Relaxed structures from a DFT study of a vacancy of O next to a vacancy of O in HfO2 (P21/c)

They can include metastable forms and reference structures, such as a clean host or a free molecule. Learned potentials proposed many of the starting structures, and made any amorphous part.

A periodic cell (Hf48O94, charge +4), relaxed in HSE06:
142
Lattice="-4.2463 10.3485 -5.2284 4.2463 10.3485 5.2284 11.134 -5.1742 -5.2284" pbc="T T T"
Hf 7.721 7.576 -8.902
O 6.184 6.425 -7.943
O 6.704 3.917 -7.772
O 6.666 9.086 -7.713
O 8.564 1.655 -7.103
O 8.509 6.881 -7.052
O 3.363 6.9 -7.041
Hf 5.119 2.795 -6.766
Hf 5.095 7.966 -6.736
Hf 0.195 8.067 -6.702
Hf 7.328 0.214 -6.317
Hf 2.224 5.376 -6.313
Hf 7.335 5.382 -6.309
Hf 7.315 10.532 -6.298
Hf 2.279 10.616 -6.306
O 9.042 -0.905 -6.015
O 3.928 4.292 -6.039
O 9.06 4.282 -6.013
O -1.238 9.345 -5.981
O 3.941 9.481 -6.008
O 9.035 9.451 -5.986
O 10.859 6.536 -5.351
O 0.653 11.659 -5.352
O 10.914 -3.81 -5.322
O 5.751 1.301 -5.333
O 10.932 1.347 -5.331
O 0.645 6.541 -5.349
O 5.758 6.493 -5.335
O 10.831 11.634 -5.276
O 5.771 11.674 -5.347
O 6.253 3.826 -5.146
O 1.163 9.045 -5.112
O 6.246 9.012 -5.097
O 8.107 0.903 -4.468
O 2.946 6.026 -4.431
O 8.08 6.051 -4.428
O 2.97 11.247 -4.413
O 8.074 11.235 -4.433
O -2.116 11.288 -4.413
Hf 4.673 4.951 -4.16
Hf 9.792 -0.203 -4.129
Hf 9.801 4.965 -4.146
Hf -0.415 10.127 -4.116
Hf 4.688 10.134 -4.124
Hf 9.746 10.136 -4.096
Hf 9.793 15.313 -4.139
Hf 6.928 2.384 -3.723
Hf 12.054 2.376 -3.719
Hf 1.795 7.524 -3.693
Hf 6.887 7.531 -3.688
Hf 11.981 7.558 -3.683
Hf 1.799 12.731 -3.714
Hf 6.901 12.724 -3.701
Hf 12.037 12.74 -3.689
O 8.609 -1.696 -3.402
O 3.488 3.44 -3.432
O 8.645 3.471 -3.409
O 3.495 8.619 -3.422
O 8.579 8.646 -3.358
O -1.658 8.688 -3.378
O -1.693 13.828 -3.418
O 3.495 13.821 -3.428
O 8.624 13.812 -3.412
O 5.357 1.264 -2.735
O 10.516 1.271 -2.748
O 0.209 6.387 -2.732
O 5.313 6.418 -2.717
O 10.446 6.423 -2.713
O 0.201 11.64 -2.741
O 5.321 11.627 -2.718
O 10.466 11.603 -2.703
O 5.279 16.816 -2.716
O 0.581 14.437 -2.555
O 5.832 -1.22 -2.489
O 0.657 3.83 -2.49
O 5.823 3.913 -2.537
O 11.004 3.906 -2.516
O 0.666 9.095 -2.517
O 5.786 9.096 -2.472
O 10.919 9.078 -2.494
O 5.814 14.283 -2.514
O 12.799 6.847 -1.856
O 12.82 1.648 -1.845
O 2.565 1.694 -1.82
O 7.683 1.723 -1.835
O 2.516 6.854 -1.829
O 7.623 6.869 -1.788
O 7.664 12.029 -1.826
O 2.477 12.132 -1.792
Hf 4.282 2.762 -1.57
Hf 4.205 7.961 -1.554
Hf -0.951 13.16 -1.551
Hf 4.231 13.175 -1.552
Hf -0.939 2.821 -1.506
Hf 9.396 2.808 -1.538
Hf -0.902 7.981 -1.527
Hf 9.343 7.957 -1.508
Hf 6.478 5.334 -1.125
Hf 1.297 5.371 -1.107
Hf 11.585 5.385 -1.091
Hf 1.272 10.595 -1.128
Hf 6.466 10.577 -1.092
Hf 1.247 15.642 -0.975
Hf 1.429 0.292 -0.936
O 3.003 9.486 -0.866
O 3.064 14.779 -0.891
O 3.015 4.231 -0.815
O 8.2 4.292 -0.803
O 13.282 4.265 -0.767
O 8.107 9.384 -0.707
O 4.884 6.474 -0.096
O 10.027 6.492 -0.104
O 4.88 11.705 -0.117
O 0.275 19.373 -0.003
O 5.371 3.814 0.065
O 10.513 3.839 0.103
O 0.225 3.878 0.126
O 0.279 9.032 0.116
O 10.474 9.015 0.124
O 0.242 14.21 0.109
O 5.332 14.197 0.115
O 5.324 9.05 0.157
O 2.157 16.542 0.652
O 7.228 6.021 0.815
O 2.151 6.106 0.765
O 12.351 6.065 0.788
O 2.013 11.24 0.766
O 7.211 11.21 0.794
Hf 3.734 4.868 0.946
Hf 3.694 10.235 0.94
Hf 8.965 4.947 1.08
Hf 8.925 10.149 1.085
Hf 3.802 15.315 1.066
Hf 6.124 7.557 1.282
Hf 11.17 7.542 1.514
Hf 6.038 12.689 1.545
O 2.594 13.827 1.785
O 2.954 8.603 1.911
O 7.672 8.606 1.982
O 4.581 11.251 2.529
O 5.148 6.963 2.921
Hf 3.271 7.917 3.814

A periodic cell (Hf48O94, charge +3, net moment 1 μB), relaxed in HSE06:
142
Lattice="-4.2463 10.3485 -5.2284 4.2463 10.3485 5.2284 11.134 -5.1742 -5.2284" pbc="T T T"
Hf 7.688 7.737 -9.025
O 6.564 6.464 -7.834
O 6.729 9.09 -7.755
O 6.626 3.885 -7.727
O 3.457 6.84 -7.064
O 8.511 1.744 -7.034
Hf 5.054 2.755 -6.768
Hf -0.004 7.998 -6.749
Hf 5.112 7.981 -6.73
Hf 7.317 0.218 -6.324
Hf 2.216 5.379 -6.324
Hf 2.225 10.569 -6.323
Hf 7.35 10.564 -6.31
Hf 7.216 5.226 -6.215
O 9.055 4.396 -6.093
O 9.035 -0.862 -6.037
O 3.923 4.264 -5.999
O 9.03 9.332 -6.02
O 3.931 9.457 -6.027
O -1.217 9.529 -5.943
O 10.908 6.548 -5.352
O 5.777 11.678 -5.351
O 11.049 -3.833 -5.302
O 5.751 1.341 -5.333
O 10.895 1.356 -5.348
O 0.654 6.511 -5.348
O 5.726 6.477 -5.313
O 0.629 11.661 -5.318
O 10.9 11.684 -5.341
O 6.237 3.845 -5.094
O 1.124 9.017 -5.107
O 6.246 9.011 -5.13
O 8.17 6.227 -4.648
O 8.106 11.229 -4.468
O 8.062 0.897 -4.434
O 2.943 6.038 -4.426
O 2.96 11.223 -4.438
Hf 9.748 -0.158 -4.157
Hf 9.801 4.998 -4.158
Hf 4.624 4.958 -4.102
Hf -0.359 10.1 -4.112
Hf 4.677 10.13 -4.136
Hf 9.794 10.123 -4.134
Hf 9.814 15.274 -4.145
Hf 6.882 2.371 -3.666
Hf 12.013 2.38 -3.702
Hf 1.789 7.536 -3.699
Hf 12.043 7.549 -3.683
Hf 6.901 7.557 -3.703
Hf 1.805 12.718 -3.715
Hf 6.882 12.71 -3.721
Hf 12.028 12.724 -3.694
O 8.67 -1.725 -3.404
O 3.458 3.461 -3.363
O 8.58 3.54 -3.426
O 3.494 8.634 -3.41
O -1.667 8.719 -3.4
O 8.591 8.68 -3.37
O 3.484 13.827 -3.407
O 8.595 13.817 -3.423
O -1.659 13.636 -3.321
O 5.32 1.254 -2.704
O 10.446 1.259 -2.729
O 5.334 6.429 -2.713
O 10.47 6.427 -2.734
O 0.194 6.459 -2.728
O 0.162 11.613 -2.713
O 5.311 11.603 -2.734
O 10.452 11.586 -2.731
O 5.345 16.798 -2.723
O 5.824 -1.259 -2.493
O 0.675 3.934 -2.502
O 5.783 3.909 -2.486
O 10.938 3.916 -2.504
O 0.695 9.095 -2.509
O 5.81 9.085 -2.506
O 10.929 9.079 -2.503
O 0.692 14.302 -2.493
O 5.806 14.264 -2.506
O 7.69 6.807 -1.887
O 7.636 12.012 -1.855
O 7.661 1.703 -1.831
O 12.782 1.682 -1.828
O 2.532 6.868 -1.817
O 12.798 6.87 -1.824
O 2.488 12.08 -1.814
O 2.531 17.269 -1.815
O 2.481 1.698 -1.745
Hf -0.906 2.822 -1.56
Hf 4.211 2.786 -1.5
Hf 9.369 2.819 -1.532
Hf -0.906 7.994 -1.538
Hf 4.244 7.966 -1.531
Hf 9.357 7.972 -1.524
Hf -0.691 13.229 -1.48
Hf 4.235 13.151 -1.525
Hf 1.3 0.15 -1.168
Hf 1.33 5.415 -1.099
Hf 6.466 5.375 -1.086
Hf 11.602 5.384 -1.084
Hf 6.448 10.547 -1.079
Hf 1.35 10.559 -1.08
Hf 1.38 15.794 -1.07
O 8.166 4.273 -0.774
O 13.335 4.294 -0.774
O 8.149 9.428 -0.76
O 3.043 9.463 -0.805
O 3.059 14.661 -0.793
O 3.001 4.255 -0.736
O 4.866 6.466 -0.1
O 10.059 6.501 -0.106
O 4.878 11.667 -0.118
O 5.346 3.832 0.129
O 0.186 3.891 0.072
O 10.501 3.85 0.107
O 0.198 9.044 0.107
O 5.356 8.994 0.105
O 10.496 9.025 0.119
O 0.283 14.228 0.115
O 5.369 14.182 0.113
O 0.265 19.381 0.116
O 2.05 6.007 0.826
O 7.23 6.087 0.773
O 12.416 6.089 0.789
O 2.068 11.218 0.795
O 7.202 11.241 0.799
O 2.105 16.44 0.801
Hf 3.788 4.971 1.079
Hf 8.93 4.965 1.088
Hf 3.779 10.127 1.068
Hf 8.915 10.134 1.091
Hf 3.814 15.322 1.081
Hf 6.032 7.545 1.517
Hf 11.167 7.549 1.525
Hf 6.007 12.718 1.533
O 2.597 8.629 1.814
O 2.612 13.827 1.821
O 7.712 8.686 1.868
O 4.462 6.436 2.498
O 4.431 11.598 2.493
O 4.912 9.086 2.709
Hf 3.344 7.949 3.689

A periodic cell (Hf48O94, charge +2), relaxed in HSE06:
142
Lattice="-4.2463 10.3485 -5.2284 4.2463 10.3485 5.2284 11.134 -5.1742 -5.2284" pbc="T T T"
Hf 7.833 7.575 -8.911
O 6.29 6.359 -7.934
O 6.685 9.083 -7.725
O 8.48 1.743 -7.041
O 3.398 6.884 -7.036
O 8.554 6.909 -7.028
Hf 5.106 7.975 -6.755
Hf -0.012 7.965 -6.749
Hf 5.117 2.722 -6.645
Hf 7.361 0.198 -6.306
Hf 2.216 5.377 -6.324
Hf 7.373 5.451 -6.252
Hf 2.192 10.559 -6.316
Hf 7.346 10.565 -6.324
O 3.937 4.271 -6.083
O 9.069 -0.876 -6.034
O 9.029 4.299 -6.015
O -1.195 9.458 -6.014
O 3.916 9.452 -6.04
O 9.044 9.476 -5.994
O 10.903 -3.842 -5.343
O 5.794 1.311 -5.311
O 10.892 1.327 -5.342
O 0.64 6.496 -5.34
O 5.77 6.519 -5.332
O 10.901 6.508 -5.332
O 5.725 11.65 -5.348
O 0.636 11.684 -5.343
O 10.9 11.683 -5.341
O 6.269 3.832 -5.178
O 1.111 9.015 -5.111
O 6.24 9.028 -5.109
O 8.108 11.355 -4.466
O 8.096 0.858 -4.419
O 2.961 6.038 -4.448
O 8.095 6.086 -4.429
O 2.947 11.217 -4.441
O -2.153 11.258 -4.449
Hf 4.674 4.971 -4.158
Hf 4.624 10.085 -4.156
Hf 9.87 15.445 -4.228
Hf 9.814 -0.223 -4.142
Hf 9.816 4.965 -4.134
Hf -0.455 10.136 -4.13
Hf 9.787 10.151 -4.135
Hf 6.707 12.638 -3.752
Hf 6.916 2.363 -3.689
Hf 12.033 2.368 -3.705
Hf 1.757 7.53 -3.705
Hf 12.026 7.544 -3.691
Hf 6.888 7.575 -3.678
Hf 1.769 12.719 -3.707
Hf 12.024 12.695 -3.724
O 8.648 -1.769 -3.441
O 3.499 3.476 -3.427
O 8.616 3.472 -3.414
O 3.471 8.617 -3.41
O -1.7 8.683 -3.382
O 8.593 8.687 -3.39
O -1.63 13.85 -3.384
O 3.501 13.804 -3.414
O 5.333 1.244 -2.725
O 10.461 1.255 -2.725
O 0.177 6.436 -2.728
O 5.328 6.425 -2.73
O 10.457 6.437 -2.719
O 0.202 11.612 -2.722
O 5.301 11.573 -2.746
O 10.435 11.631 -2.706
O 5.326 16.762 -2.723
O 5.812 -1.278 -2.501
O 0.685 3.922 -2.513
O 5.818 3.918 -2.528
O 10.928 3.923 -2.492
O 0.658 9.087 -2.501
O 5.79 9.088 -2.493
O 10.933 9.099 -2.495
O 5.829 14.235 -2.52
O 0.694 14.272 -2.5
O 2.546 1.693 -1.852
O 12.794 1.672 -1.857
O 7.67 12.131 -1.947
O 7.642 1.704 -1.821
O 12.796 6.83 -1.785
O 2.516 6.867 -1.836
O 7.649 6.894 -1.815
O 2.523 12.047 -1.825
O 2.521 17.226 -1.821
Hf -0.883 2.812 -1.547
Hf 4.242 2.809 -1.538
Hf 9.342 2.801 -1.546
Hf -0.906 7.981 -1.523
Hf 4.22 7.969 -1.521
Hf 9.365 7.98 -1.525
Hf -0.869 13.169 -1.507
Hf 4.208 13.16 -1.515
Hf 1.376 0.214 -1.102
Hf 1.336 5.39 -1.088
Hf 6.461 5.393 -1.096
Hf 11.572 5.362 -1.073
Hf 1.332 10.563 -1.085
Hf 6.468 10.56 -1.087
Hf 1.332 15.74 -1.095
O 3.045 4.283 -0.792
O 8.183 4.308 -0.806
O 3.034 9.45 -0.778
O 8.185 9.494 -0.804
O 3.038 14.641 -0.788
O 13.224 4.158 -0.634
O 4.893 6.518 -0.114
O 10.042 6.492 -0.111
O 4.903 11.684 -0.131
O 0.249 3.834 0.111
O 10.478 3.806 0.12
O 5.375 3.851 0.104
O 0.222 9.022 0.115
O 5.38 9.044 0.114
O 10.487 9.006 0.122
O 0.231 14.201 0.129
O 5.362 14.197 0.104
O 0.257 19.397 0.153
O 7.246 11.276 0.737
O 2.098 6.081 0.772
O 7.205 6.061 0.793
O 2.088 11.247 0.788
O 2.075 16.406 0.798
O 12.297 5.933 0.885
Hf 3.804 4.972 1.076
Hf 8.901 4.967 1.084
Hf 3.79 10.142 1.091
Hf 8.921 10.12 1.098
Hf 3.797 15.308 1.09
Hf 11.142 7.54 1.543
Hf 6.018 7.554 1.53
Hf 6.03 12.73 1.513
O 7.724 8.656 1.828
O 2.6 13.818 1.832
O 2.578 8.692 1.871
O 4.446 6.438 2.5
O 4.463 11.61 2.496
O 4.915 9.09 2.744
Hf 3.346 7.963 3.708

A periodic cell (Hf48O94, charge +1, net moment 1 μB), relaxed in HSE06:
142
Lattice="-4.2463 10.3485 -5.2284 4.2463 10.3485 5.2284 11.134 -5.1742 -5.2284" pbc="T T T"
Hf 7.807 7.555 -8.918
O 6.258 6.367 -7.942
O 6.684 9.082 -7.724
O 8.503 1.727 -7.041
O 3.391 6.896 -7.033
O 8.539 6.894 -7.037
Hf -0.014 7.972 -6.752
Hf 5.106 7.978 -6.752
Hf 5.126 2.78 -6.713
Hf 7.35 0.21 -6.309
Hf 2.213 5.385 -6.324
Hf 7.346 5.414 -6.288
Hf 2.203 10.563 -6.316
Hf 7.344 10.563 -6.319
O 3.941 4.295 -6.075
O 9.062 -0.879 -6.028
O 9.037 4.296 -6.021
O -1.202 9.46 -6.014
O 3.928 9.466 -6.034
O 9.049 9.47 -6.005
O 10.89 -3.854 -5.331
O 5.786 1.322 -5.331
O 10.893 1.326 -5.342
O 0.641 6.502 -5.341
O 5.767 6.516 -5.339
O 10.898 6.505 -5.337
O 0.64 11.682 -5.344
O 5.756 11.667 -5.342
O 10.901 11.678 -5.345
O 6.26 3.838 -5.158
O 1.115 9.018 -5.112
O 6.245 9.026 -5.108
O 8.114 11.307 -4.453
O 8.092 0.863 -4.421
O 2.961 6.042 -4.441
O 8.082 6.063 -4.429
O -2.155 11.249 -4.443
O 2.957 11.226 -4.438
Hf 4.676 4.966 -4.156
Hf 9.823 15.365 -4.167
Hf 9.809 -0.223 -4.143
Hf 9.802 4.962 -4.139
Hf -0.455 10.133 -4.134
Hf 4.652 10.114 -4.147
Hf 9.799 10.142 -4.138
Hf 6.908 2.366 -3.699
Hf 12.029 2.369 -3.704
Hf 1.767 7.537 -3.704
Hf 12.027 7.543 -3.693
Hf 6.896 7.56 -3.69
Hf 1.771 12.72 -3.704
Hf 6.813 12.681 -3.722
Hf 12.018 12.708 -3.71
O 8.638 -1.753 -3.431
O 3.495 3.471 -3.424
O 8.616 3.464 -3.413
O 3.481 8.632 -3.412
O -1.679 8.669 -3.39
O 8.604 8.666 -3.4
O -1.637 13.833 -3.397
O 3.491 13.813 -3.409
O 5.332 1.251 -2.728
O 10.46 1.252 -2.726
O 0.189 6.434 -2.729
O 5.328 6.427 -2.733
O 10.454 6.433 -2.724
O 0.203 11.608 -2.725
O 5.327 11.597 -2.74
O 10.449 11.622 -2.718
O 5.325 16.772 -2.726
O 5.81 -1.266 -2.5
O 0.68 3.919 -2.505
O 5.813 3.918 -2.519
O 10.928 3.919 -2.492
O 0.667 9.089 -2.501
O 5.797 9.095 -2.494
O 10.933 9.097 -2.496
O 0.685 14.268 -2.5
O 5.815 14.254 -2.509
O 7.659 12.101 -1.885
O 2.532 1.699 -1.836
O 7.643 1.706 -1.821
O 12.787 1.682 -1.844
O 12.783 6.848 -1.792
O 2.519 6.874 -1.83
O 7.647 6.89 -1.816
O 2.525 12.048 -1.824
O 2.521 17.226 -1.82
Hf -0.889 2.803 -1.531
Hf 4.238 2.806 -1.536
Hf 9.351 2.799 -1.535
Hf -0.902 7.98 -1.524
Hf 4.228 7.975 -1.524
Hf 9.363 7.979 -1.526
Hf -0.884 13.158 -1.517
Hf 4.221 13.156 -1.521
Hf 1.351 0.217 -1.087
Hf 1.335 5.39 -1.089
Hf 6.461 5.391 -1.093
Hf 11.573 5.37 -1.075
Hf 1.333 10.563 -1.085
Hf 6.471 10.572 -1.089
Hf 1.334 15.737 -1.091
O 3.047 4.288 -0.796
O 8.181 4.301 -0.801
O 3.039 9.456 -0.783
O 8.181 9.485 -0.802
O 3.043 14.639 -0.788
O 13.249 4.207 -0.695
O 4.892 6.512 -0.117
O 10.029 6.499 -0.113
O 4.896 11.683 -0.123
O 0.245 3.834 0.113
O 5.37 3.848 0.107
O 10.487 3.825 0.123
O 0.227 9.019 0.115
O 5.371 9.033 0.12
O 10.489 9.01 0.119
O 0.235 14.193 0.123
O 5.364 14.196 0.11
O 0.241 19.385 0.162
O 2.09 6.07 0.78
O 7.206 6.059 0.793
O 2.084 11.238 0.792
O 7.226 11.254 0.765
O 2.073 16.401 0.801
O 12.296 5.965 0.866
Hf 3.798 4.965 1.081
Hf 8.91 4.962 1.087
Hf 3.792 10.136 1.092
Hf 8.921 10.131 1.09
Hf 3.793 15.307 1.091
Hf 11.141 7.544 1.537
Hf 6.019 7.551 1.529
Hf 6.024 12.726 1.521
O 7.729 8.652 1.825
O 2.603 13.812 1.831
O 2.589 8.671 1.852
O 4.448 6.434 2.498
O 4.455 11.606 2.502
O 4.915 9.089 2.75
Hf 3.346 7.965 3.711

A periodic cell (Hf48O94), relaxed in HSE06:
142
Lattice="-4.2463 10.3485 -5.2284 4.2463 10.3485 5.2284 11.134 -5.1742 -5.2284" pbc="T T T"
Hf 7.787 7.543 -8.927
O 6.237 6.374 -7.947
O 6.685 9.079 -7.722
O 8.527 1.698 -7.06
O 3.398 6.885 -7.046
O 8.532 6.88 -7.047
Hf 5.115 2.825 -6.75
Hf -0.015 7.979 -6.754
Hf 5.107 7.979 -6.751
Hf 7.35 0.224 -6.333
Hf 2.21 5.393 -6.317
Hf 7.326 5.39 -6.315
Hf 2.215 10.567 -6.322
Hf 7.348 10.56 -6.313
O 9.068 -0.878 -6.026
O 3.927 4.31 -6.023
O 9.035 4.285 -6.018
O -1.211 9.456 -6.01
O 3.929 9.467 -6.024
O 9.066 9.473 -6.028
O 5.779 1.32 -5.399
O 0.647 11.679 -5.356
O 10.899 -3.835 -5.34
O 10.897 1.333 -5.342
O 0.641 6.506 -5.343
O 5.764 6.511 -5.341
O 10.896 6.501 -5.348
O 5.776 11.677 -5.341
O 10.891 11.681 -5.313
O 6.25 3.842 -5.144
O 1.116 9.019 -5.114
O 6.246 9.022 -5.109
O 8.095 0.886 -4.432
O 2.958 6.057 -4.43
O 8.076 6.05 -4.429
O -2.153 11.246 -4.442
O 2.962 11.23 -4.439
O 8.107 11.238 -4.439
Hf 9.802 -0.217 -4.143
Hf 4.671 4.966 -4.144
Hf 9.794 4.963 -4.144
Hf -0.456 10.131 -4.14
Hf 4.673 10.136 -4.139
Hf 9.815 10.133 -4.142
Hf 9.791 15.299 -4.124
Hf 6.91 2.371 -3.715
Hf 12.026 2.373 -3.703
Hf 1.773 7.548 -3.699
Hf 6.9 7.55 -3.698
Hf 12.034 7.544 -3.706
Hf 1.776 12.721 -3.706
Hf 6.911 12.714 -3.701
Hf 12.026 12.698 -3.707
O 8.621 -1.717 -3.412
O 3.486 3.472 -3.412
O 8.613 3.47 -3.406
O 3.486 8.645 -3.407
O 8.61 8.643 -3.41
O -1.664 8.674 -3.382
O -1.638 13.817 -3.41
O 3.489 13.815 -3.41
O 8.615 13.825 -3.397
O 5.337 1.261 -2.753
O 10.461 1.252 -2.727
O 0.199 6.432 -2.731
O 5.325 6.433 -2.726
O 10.457 6.444 -2.735
O 0.206 11.604 -2.734
O 5.329 11.608 -2.729
O 5.327 16.781 -2.73
O 5.803 -1.254 -2.5
O 0.68 3.916 -2.498
O 5.808 3.921 -2.511
O 10.927 3.923 -2.501
O 0.678 9.089 -2.499
O 5.801 9.093 -2.494
O 10.905 9.149 -2.51
O 0.682 14.264 -2.502
O 5.809 14.265 -2.498
O 2.527 1.697 -1.827
O 7.647 1.707 -1.825
O 12.775 1.704 -1.822
O 2.519 6.882 -1.818
O 7.645 6.88 -1.818
O 12.766 6.891 -1.816
O 7.672 12.023 -1.847
O 2.521 12.052 -1.822
O 2.521 17.225 -1.816
Hf -0.891 2.803 -1.523
Hf 4.235 2.805 -1.535
Hf 9.362 2.802 -1.526
Hf -0.903 7.984 -1.528
Hf 4.231 7.977 -1.523
Hf 9.354 7.98 -1.53
Hf -0.892 13.148 -1.53
Hf 4.235 13.149 -1.53
Hf 1.332 0.22 -1.077
Hf 1.332 5.391 -1.086
Hf 6.46 5.389 -1.087
Hf 11.586 5.391 -1.085
Hf 1.334 10.562 -1.09
Hf 6.464 10.566 -1.089
Hf 1.336 15.732 -1.084
O 3.048 4.293 -0.797
O 8.172 4.291 -0.794
O 13.293 4.288 -0.796
O 3.045 9.467 -0.789
O 8.16 9.451 -0.786
O 3.05 14.641 -0.799
O 4.888 6.505 -0.11
O 10.008 6.502 -0.12
O 4.891 11.678 -0.115
O 0.246 3.847 0.12
O 5.365 3.844 0.11
O 10.491 3.841 0.114
O 0.231 9.021 0.113
O 5.36 9.018 0.127
O 10.489 9.01 0.111
O 0.243 14.186 0.113
O 5.366 14.191 0.114
O 0.228 19.377 0.171
O 2.082 6.057 0.794
O 7.205 6.056 0.797
O 12.32 6.053 0.798
O 2.078 11.23 0.796
O 7.218 11.241 0.782
O 2.08 16.387 0.795
Hf 3.794 4.96 1.087
Hf 8.921 4.958 1.086
Hf 3.793 10.13 1.094
Hf 8.922 10.129 1.077
Hf 3.798 15.304 1.088
Hf 6.019 7.544 1.535
Hf 11.144 7.546 1.523
Hf 6.022 12.718 1.526
O 2.606 8.641 1.825
O 7.727 8.652 1.827
O 2.61 13.812 1.818
O 4.446 6.428 2.511
O 4.451 11.602 2.5
O 4.917 9.088 2.753
Hf 3.343 7.978 3.715

A periodic cell (Hf48O94, charge -1, net moment 1 μB), relaxed in HSE06:
142
Lattice="-4.2463 10.3485 -5.2284 4.2463 10.3485 5.2284 11.134 -5.1742 -5.2284" pbc="T T T"
Hf 7.769 7.483 -8.912
O 6.672 9.062 -7.724
O 8.532 1.713 -7.048
O 3.379 6.886 -7.036
O 8.485 6.905 -7.025
Hf 5.125 2.865 -6.772
Hf -0.013 7.977 -6.761
Hf 5.104 7.964 -6.75
Hf 7.283 5.353 -6.421
Hf 7.337 0.233 -6.316
Hf 2.203 5.391 -6.307
Hf 2.22 10.568 -6.319
Hf 7.335 10.552 -6.319
O 9.047 -0.879 -6.023
O 3.863 4.257 -5.981
O 9.05 4.288 -6.047
O -1.202 9.459 -6.027
O 3.931 9.476 -6.023
O 9.056 9.477 -6.018
O 5.763 6.501 -5.384
O 10.891 -3.838 -5.304
O 5.776 1.331 -5.342
O 10.896 1.334 -5.341
O 0.635 6.506 -5.338
O 10.896 6.504 -5.347
O 0.656 11.68 -5.35
O 5.773 11.68 -5.347
O 10.896 11.68 -5.348
O 6.25 3.838 -5.152
O 1.125 9.017 -5.118
O 6.244 9.017 -5.109
O -2.102 11.266 -4.475
O 8.093 0.879 -4.433
O 2.962 6.064 -4.429
O 8.076 6.053 -4.434
O 2.963 11.232 -4.433
O 8.085 11.22 -4.439
Hf 4.675 4.959 -4.161
Hf 9.769 4.97 -4.162
Hf 9.804 -0.233 -4.141
Hf -0.443 10.131 -4.149
Hf 4.678 10.137 -4.138
Hf 9.806 10.145 -4.137
Hf 9.857 15.344 -4.035
Hf 6.9 2.37 -3.715
Hf 12.021 2.376 -3.698
Hf 1.773 7.546 -3.696
Hf 6.917 7.533 -3.723
Hf 12.022 7.544 -3.698
Hf 1.772 12.722 -3.699
Hf 6.927 12.722 -3.698
Hf 12.037 12.733 -3.706
O 8.608 -1.713 -3.409
O 3.48 3.48 -3.395
O 8.615 3.462 -3.416
O -1.619 8.637 -3.42
O 3.485 8.647 -3.407
O 8.62 8.645 -3.411
O -1.636 13.82 -3.39
O 3.484 13.819 -3.409
O 8.655 13.792 -3.431
O 10.457 1.242 -2.73
O 5.329 1.261 -2.734
O 0.205 6.424 -2.727
O 5.333 6.435 -2.746
O 10.458 6.434 -2.733
O 0.203 11.601 -2.728
O 5.32 11.612 -2.733
O 10.468 11.635 -2.732
O 5.317 16.78 -2.732
O 5.801 -1.25 -2.501
O 0.677 3.913 -2.494
O 5.806 3.92 -2.514
O 10.929 3.915 -2.495
O 0.69 9.091 -2.496
O 5.802 9.099 -2.495
O 10.93 9.107 -2.498
O 0.686 14.259 -2.496
O 5.803 14.271 -2.5
O 2.526 1.694 -1.833
O 7.648 1.709 -1.827
O 12.767 1.704 -1.817
O 2.523 6.879 -1.816
O 7.646 6.884 -1.821
O 12.772 6.887 -1.812
O 2.523 12.052 -1.82
O 7.643 12.051 -1.838
O 2.521 17.224 -1.821
Hf -0.894 2.805 -1.513
Hf 4.231 2.803 -1.53
Hf 9.364 2.805 -1.53
Hf -0.893 7.986 -1.523
Hf 4.237 7.98 -1.529
Hf 9.365 7.972 -1.53
Hf -0.92 13.149 -1.53
Hf 4.235 13.15 -1.529
Hf 1.331 0.215 -1.067
Hf 1.329 5.386 -1.079
Hf 6.46 5.393 -1.095
Hf 11.618 5.378 -1.066
Hf 1.332 10.565 -1.084
Hf 6.469 10.574 -1.095
Hf 1.329 15.734 -1.09
O 3.041 4.286 -0.787
O 8.171 4.291 -0.798
O 13.311 4.296 -0.794
O 3.048 9.468 -0.789
O 8.175 9.466 -0.798
O 3.044 14.639 -0.795
O 4.891 6.505 -0.125
O 10.016 6.501 -0.114
O 4.89 11.679 -0.111
O 0.23 3.843 0.114
O 5.363 3.844 0.111
O 10.491 3.844 0.119
O 0.237 9.021 0.114
O 5.361 9.018 0.125
O 10.49 9.014 0.112
O 0.233 14.191 0.118
O 5.351 14.191 0.122
O 0.244 19.37 0.156
O 2.078 6.056 0.798
O 7.205 6.055 0.789
O 12.337 6.06 0.819
O 2.082 11.232 0.798
O 7.212 11.236 0.788
O 2.075 16.395 0.794
Hf 3.784 4.948 1.095
Hf 8.921 4.958 1.084
Hf 3.793 10.13 1.095
Hf 8.924 10.137 1.079
Hf 3.787 15.304 1.091
Hf 6.016 7.542 1.529
Hf 11.145 7.537 1.524
Hf 6.022 12.72 1.531
O 2.607 8.639 1.821
O 7.73 8.644 1.817
O 2.605 13.814 1.827
O 4.45 6.424 2.495
O 4.447 11.603 2.514
O 4.92 9.088 2.747
Hf 3.336 7.99 3.723
